Relaxed structures from a DFT study of gaseous V(NMe2)3; name: tris(dimethylamido)vanadium

They can include metastable forms and fragments. An ion may have rearranged or come apart. Learned potentials proposed many of the starting structures.

The neutral form of V(NMe2)3 (6 C, 18 H, 3 N and 1 V atoms, triplet), relaxed in ωB97X-D3(BJ):
28
pbc="F F F"
V 0.134 0.346 -0.384
C 0.972 2.129 1.787
N 1.328 1.083 0.847
C 2.692 0.623 1.019
H -0.072 2.44 1.635
H 1.079 1.785 2.835
H 1.616 3.022 1.666
H 3.422 1.441 0.859
H 2.919 -0.178 0.3
H 2.86 0.226 2.04
C -2.385 0.47 1.195
N -1.675 0.676 -0.046
C -2.553 0.87 -1.182
H -1.67 0.295 2.014
H -3.067 -0.402 1.146
H -2.999 1.353 1.467
H -3.149 1.799 -1.095
H -1.966 0.956 -2.117
H -3.262 0.028 -1.315
C 0.275 -1.615 -2.446
N 0.61 -1.327 -1.067
C 1.003 -2.499 -0.319
H -0.525 -2.377 -2.536
H 1.149 -1.979 -3.021
H -0.083 -0.701 -2.958
H 1.212 -2.226 0.728
H 0.214 -3.277 -0.316
H 1.921 -2.961 -0.735

The cation of V(NMe2)3 (6 C, 18 H, 3 N and 1 V atoms, charge +1, doublet), relaxed in ωB97X-D3(BJ):
28
pbc="F F F"
V 0.194 0.364 -0.351
C 0.792 1.416 2.406
N 1.099 0.954 1.066
C 2.501 1.023 0.665
H -0.287 1.332 2.59
H 1.33 0.809 3.153
H 1.093 2.47 2.531
H 2.89 2.05 0.761
H 2.616 0.732 -0.402
H 3.131 0.339 1.258
C -2.675 0.547 0.637
N -1.538 0.728 -0.239
C -1.778 1.292 -1.559
H -2.343 0.083 1.577
H -3.428 -0.109 0.167
H -3.15 1.515 0.867
H -2.131 2.335 -1.514
H -0.82 1.318 -2.144
H -2.481 0.686 -2.157
C -0.54 -2.147 -1.552
N 0.477 -1.353 -0.865
C 1.637 -2.16 -0.495
H -0.914 -2.948 -0.892
H -0.109 -2.613 -2.453
H -1.39 -1.522 -1.858
H 2.382 -1.565 0.049
H 1.327 -2.998 0.151
H 2.114 -2.577 -1.398

The anion of V(NMe2)3 (6 C, 18 H, 3 N and 1 V atoms, charge -1, quartet), relaxed in ωB97X-D3(BJ):
28
pbc="F F F"
V -0.001 -0.004 0.001
C 2.418 1.005 1.529
N 1.231 1.332 0.789
C 1.052 2.754 0.693
H 2.553 -0.09 1.577
H 3.346 1.429 1.07
H 2.397 1.384 2.581
H 0.97 3.25 1.693
H 0.127 2.991 0.139
H 1.895 3.268 0.167
C -2.484 0.109 1.738
N -1.937 0.075 0.411
C -2.975 0.11 -0.581
H -1.675 0.102 2.489
H -3.151 -0.76 1.961
H -3.1 1.023 1.931
H -3.6 1.037 -0.529
H -2.542 0.063 -1.596
H -3.691 -0.745 -0.491
C 1.511 -1.158 -2.359
N 0.705 -1.413 -1.198
C 0.478 -2.82 -1.02
H 1.039 -1.518 -3.308
H 2.512 -1.655 -2.31
H 1.693 -0.076 -2.473
H -0.158 -3 -0.136
H -0.037 -3.292 -1.894
H 1.422 -3.401 -0.873
